Relaxed structures from a DFT study of the recoil ejection of F from the surface of initially bare TiN(100), then modified (added F: 2.8 per nm²)

They can include metastable forms, forms that only their symmetry keeps from distorting, and reference structures, such as a clean host or a free molecule. Many lattices were held, and may come from another functional. Learned potentials proposed many of the starting structures, and made any amorphous part.

A slab (2 F, 32 N and 32 Ti atoms), relaxed in r2SCAN with the first 32 atoms held:
66
Lattice="8.4487 0 0 0 8.4487 0 0 0 22.3" pbc="T T F"
N 0 0 2
Ti 2.112 0 2
N 4.224 0 2
Ti 6.337 0 2
Ti 0 2.112 2
N 2.112 2.112 2
Ti 4.224 2.112 2
N 6.337 2.112 2
N 0 4.224 2
Ti 2.112 4.224 2
N 4.224 4.224 2
Ti 6.337 4.224 2
Ti 0 6.337 2
N 2.112 6.337 2
Ti 4.224 6.337 2
N 6.337 6.337 2
Ti 0 0 4.112
N 2.112 0 4.112
Ti 4.224 0 4.112
N 6.337 0 4.112
N 0 2.112 4.112
Ti 2.112 2.112 4.112
N 4.224 2.112 4.112
Ti 6.337 2.112 4.112
Ti 0 4.224 4.112
N 2.112 4.224 4.112
Ti 4.224 4.224 4.112
N 6.337 4.224 4.112
N 0 6.337 4.112
Ti 2.112 6.337 4.112
N 4.224 6.337 4.112
Ti 6.337 6.337 4.112
N 0.004 0 6.259
Ti 2.112 0 6.31
N 4.22 0 6.259
Ti 6.337 0 6.274
N 2.112 2.112 6.273
Ti 4.259 2.112 6.279
N 6.337 2.112 6.291
Ti 8.414 2.112 6.279
N 0.004 4.224 6.259
Ti 2.112 4.224 6.31
N 4.22 4.224 6.259
Ti 6.337 4.224 6.274
N 2.112 6.337 6.273
Ti 4.259 6.337 6.279
N 6.337 6.337 6.291
Ti 8.414 6.337 6.279
Ti 0 0 8.297
Ti 4.224 0 8.297
Ti 2.112 2.112 8.3
Ti 0 4.224 8.297
Ti 4.224 4.224 8.297
Ti 2.112 6.337 8.3
N 6.337 0 8.373
N 0.006 2.112 8.41
N 4.218 2.112 8.41
N 6.337 4.224 8.373
N 0.006 6.337 8.41
N 4.218 6.337 8.41
N 2.112 0 8.461
N 2.112 4.224 8.461
Ti 6.337 2.112 8.619
Ti 6.337 6.337 8.619
F 6.337 2.112 10.435
F 6.337 6.337 10.435

A slab (2 F, 32 N and 32 Ti atoms), relaxed in PBEsol with the first 32 atoms held:
66
Lattice="8.4487 0 0 0 8.4487 0 0 0 22.4" pbc="T T F"
N 0 0 2
Ti 2.112 0 2
N 4.224 0 2
Ti 6.337 0 2
Ti 0 2.112 2
N 2.112 2.112 2
Ti 4.224 2.112 2
N 6.337 2.112 2
N 0 4.224 2
Ti 2.112 4.224 2
N 4.224 4.224 2
Ti 6.337 4.224 2
Ti 0 6.337 2
N 2.112 6.337 2
Ti 4.224 6.337 2
N 6.337 6.337 2
Ti 0 0 4.112
N 2.112 0 4.112
Ti 4.224 0 4.112
N 6.337 0 4.112
N 0 2.112 4.112
Ti 2.112 2.112 4.112
N 4.224 2.112 4.112
Ti 6.337 2.112 4.112
Ti 0 4.224 4.112
N 2.112 4.224 4.112
Ti 4.224 4.224 4.112
N 6.337 4.224 4.112
N 0 6.337 4.112
Ti 2.112 6.337 4.112
N 4.224 6.337 4.112
Ti 6.337 6.337 4.112
N 0.003 0 6.23
Ti 2.112 0 6.25
N 4.222 0 6.23
Ti 6.337 0 6.24
N 2.112 2.112 6.234
Ti 4.266 2.112 6.239
Ti 8.407 2.112 6.239
N 0.003 4.224 6.23
Ti 2.112 4.224 6.25
N 4.221 4.224 6.23
Ti 6.336 4.224 6.24
N 2.112 6.336 6.234
Ti 4.266 6.336 6.239
Ti 8.407 6.337 6.239
N 6.336 2.112 6.269
N 6.337 6.337 6.269
Ti 0.002 0 8.241
Ti 4.222 0 8.242
Ti 2.112 2.112 8.231
Ti 0.002 4.224 8.242
Ti 4.222 4.224 8.242
Ti 2.112 6.336 8.23
N 6.337 0 8.331
N 6.337 4.224 8.331
N 2.112 0 8.386
N 0.013 2.112 8.362
N 4.211 2.112 8.362
N 2.112 4.224 8.386
N 0.014 6.337 8.362
N 4.211 6.337 8.362
Ti 6.337 2.112 8.544
Ti 6.337 6.337 8.544
F 6.337 2.112 10.356
F 6.337 6.337 10.356

A slab (2 F, 32 N and 32 Ti atoms), relaxed in RPBE with the first 32 atoms held:
66
Lattice="8.4487 0 0 0 8.4487 0 0 0 22.4" pbc="T T F"
N 0 0 2
Ti 2.112 0 2
N 4.224 0 2
Ti 6.337 0 2
Ti 0 2.112 2
N 2.112 2.112 2
Ti 4.224 2.112 2
N 6.337 2.112 2
N 0 4.224 2
Ti 2.112 4.224 2
N 4.224 4.224 2
Ti 6.337 4.224 2
Ti 0 6.337 2
N 2.112 6.337 2
Ti 4.224 6.337 2
N 6.337 6.337 2
Ti 0 0 4.112
N 2.112 0 4.112
Ti 4.224 0 4.112
N 6.337 0 4.112
N 0 2.112 4.112
Ti 2.112 2.112 4.112
N 4.224 2.112 4.112
Ti 6.337 2.112 4.112
Ti 0 4.224 4.112
N 2.112 4.224 4.112
Ti 4.224 4.224 4.112
N 6.337 4.224 4.112
N 0 6.337 4.112
Ti 2.112 6.337 4.112
N 4.224 6.337 4.112
Ti 6.337 6.337 4.112
N 0.003 0 6.297
N 4.221 0 6.297
Ti 6.337 0 6.332
N 2.112 2.112 6.304
Ti 4.26 2.112 6.34
N 6.337 2.112 6.328
Ti 8.413 2.112 6.34
N 0.003 4.224 6.297
N 4.221 4.224 6.297
Ti 6.337 4.224 6.332
N 2.112 6.337 6.304
Ti 4.26 6.337 6.34
N 6.337 6.337 6.328
Ti 8.413 6.337 6.34
Ti 2.112 0 6.353
Ti 2.112 4.224 6.353
Ti 0.002 0 8.365
Ti 4.222 0 8.365
Ti 2.112 2.112 8.359
Ti 0.002 4.224 8.365
Ti 4.222 4.224 8.365
Ti 2.112 6.337 8.359
N 2.112 0 8.533
N 6.337 0 8.463
N 0.008 2.112 8.508
N 4.216 2.112 8.508
N 2.112 4.224 8.533
N 6.337 4.224 8.463
N 0.008 6.337 8.508
N 4.216 6.337 8.508
Ti 6.337 2.112 8.731
Ti 6.337 6.337 8.731
F 6.337 2.112 10.566
F 6.337 6.337 10.566
